Relaxed structures: Fm-3m YH2(111) on Fm-3m Cu(111)

4 cells of YH2(111) on 9 of Cu(111), with [01-1] along [10-1]; the film is strained by +3.1% and +3.1% in the plane and −0.8% along its normal. The learned potential PET-MAD placed the film on the substrate, for up to three pairs of terminations. DFT then relaxed up to 6 Å on each side of the interface, with the rest of the substrate held and the rest of the film rigid, and the same atoms of each slab alone.

The interface (54 Cu, 32 H and 16 Y atoms), relaxed in r2SCAN+rVV10:
102
Lattice="7.5718 0 0 -3.7859 6.5574 0 0 0 35.84" pbc="T T F"
Cu 1.262 0.724 6.684
Cu 3.786 0.724 6.684
Cu 6.31 0.724 6.684
Cu 0.001 2.909 6.684
Cu 2.524 2.909 6.684
Cu 5.048 2.909 6.684
Cu -1.261 5.095 6.684
Cu 1.262 5.095 6.684
Cu 3.786 5.095 6.684
Cu 0 1.452 8.711
Cu 2.524 1.452 8.711
Cu 5.048 1.452 8.711
Cu -1.262 3.638 8.711
Cu 1.262 3.638 8.711
Cu 3.786 3.638 8.711
Cu -2.524 5.824 8.711
Cu 0 5.824 8.711
Cu 2.524 5.824 8.711
Cu 0.005 0.002 10.744
Cu 2.529 0.002 10.744
Cu 5.053 0.002 10.744
Cu -1.257 2.188 10.744
Cu 1.267 2.188 10.744
Cu 3.791 2.188 10.744
Cu -2.519 4.374 10.744
Cu 0.005 4.374 10.744
Cu 2.529 4.374 10.744
Cu 1.257 0.727 12.777
Cu 3.809 0.732 12.778
Cu 6.308 0.731 12.803
Cu -0.011 2.929 12.798
Cu 2.538 2.936 12.778
Cu 5.057 2.921 12.838
Cu -1.257 5.085 12.8
Cu 1.27 5.107 12.787
Cu 3.787 5.099 12.804
Cu 2.546 1.476 14.736
Cu -0.015 1.481 14.813
Cu 1.259 3.662 14.814
Cu -2.514 5.81 14.817
Cu 0.009 5.825 14.816
Cu 5.067 1.46 14.903
Cu 3.795 3.665 14.903
Cu 2.515 5.828 14.863
Cu -1.274 3.639 14.979
Cu 0.034 0.028 16.793
Cu 2.531 0.06 16.756
Cu 1.309 2.173 16.755
Cu 3.766 2.18 16.884
Cu 0.018 4.388 16.973
Cu 2.494 4.356 16.958
Cu 1.227 6.549 16.956
Cu -1.212 2.162 17.113
Cu -2.523 4.436 17.115
H -0.98 1.731 18.852
H -2.777 4.844 18.851
Y 0.941 2.76 19.411
Y -0.927 5.991 19.411
Y 2.812 5.998 19.396
Y 4.686 2.708 19.472
H 2.799 1.618 19.911
H 0.933 4.912 19.989
H 0.87 0.503 20.14
H 4.804 0.575 20.178
H -1.023 3.784 20.21
H 2.899 3.876 20.179
H 0.946 2.728 21.673
H 4.711 2.717 21.714
H -0.948 6.01 21.673
H 2.83 6.003 21.672
Y 0.912 0.525 22.42
Y -0.978 3.805 22.439
Y 4.753 0.545 22.451
Y 2.852 3.839 22.451
H 2.828 1.63 23.101
H 6.627 1.635 23.107
H 0.935 4.908 23.107
H 4.732 4.917 23.107
H 0.938 0.54 24.647
H 4.724 0.54 24.647
H -0.955 3.818 24.647
H 2.831 3.818 24.647
Y 2.834 1.632 25.368
Y 6.62 1.632 25.368
Y 0.941 4.911 25.368
Y 4.727 4.911 25.368
H 0.939 2.725 26.105
H 4.725 2.725 26.105
H -0.954 6.003 26.105
H 2.832 6.003 26.105
H 2.83 1.628 27.67
H 6.616 1.628 27.67
H 0.937 4.906 27.67
H 4.723 4.906 27.67
Y 0.941 2.725 28.291
Y 4.727 2.725 28.291
Y -0.952 6.003 28.291
Y 2.834 6.003 28.291
H 0.935 0.545 29.188
H 4.721 0.545 29.188
H -0.958 3.824 29.188
H 2.828 3.824 29.188

The strained slab of Fm-3m YH2(111) alone (32 H and 16 Y atoms), relaxed in r2SCAN+rVV10:
48
Lattice="7.5718 0 0 -3.7859 6.5574 0 0 0 24" pbc="T T F"
H -0.944 1.639 6.75
H 2.842 1.639 6.75
H -2.837 4.918 6.75
H 0.949 4.918 6.75
Y 0.95 2.732 7.658
Y 4.736 2.732 7.658
Y -0.943 6.01 7.658
Y 2.843 6.01 7.658
H 0.949 0.546 8.226
H 4.735 0.546 8.226
H -0.944 3.825 8.226
H 2.842 3.825 8.226
H 0.95 2.732 9.819
H 4.736 2.732 9.819
H -0.943 6.01 9.819
H 2.843 6.01 9.819
Y 0.95 0.546 10.513
Y 4.736 0.546 10.513
Y -0.943 3.825 10.513
Y 2.843 3.825 10.513
H -0.94 1.638 11.26
H 2.846 1.638 11.26
H -2.833 4.916 11.26
H 0.953 4.916 11.26
H 0.951 0.546 12.763
H 4.737 0.546 12.763
H -0.942 3.825 12.763
H 2.844 3.825 12.763
Y -0.939 1.639 13.484
Y 2.847 1.639 13.484
Y -2.832 4.917 13.484
Y 0.954 4.917 13.484
H 0.951 2.731 14.221
H 4.737 2.731 14.221
H -0.942 6.01 14.221
H 2.844 6.01 14.221
H -0.943 1.634 15.786
H 2.842 1.634 15.786
H -2.836 4.912 15.786
H 0.95 4.912 15.786
Y 0.954 2.731 16.407
Y 4.74 2.731 16.407
Y -0.939 6.01 16.407
Y 2.847 6.01 16.407
H 0.947 0.551 17.303
H 4.733 0.551 17.303
H -0.946 3.83 17.303
H 2.84 3.83 17.303
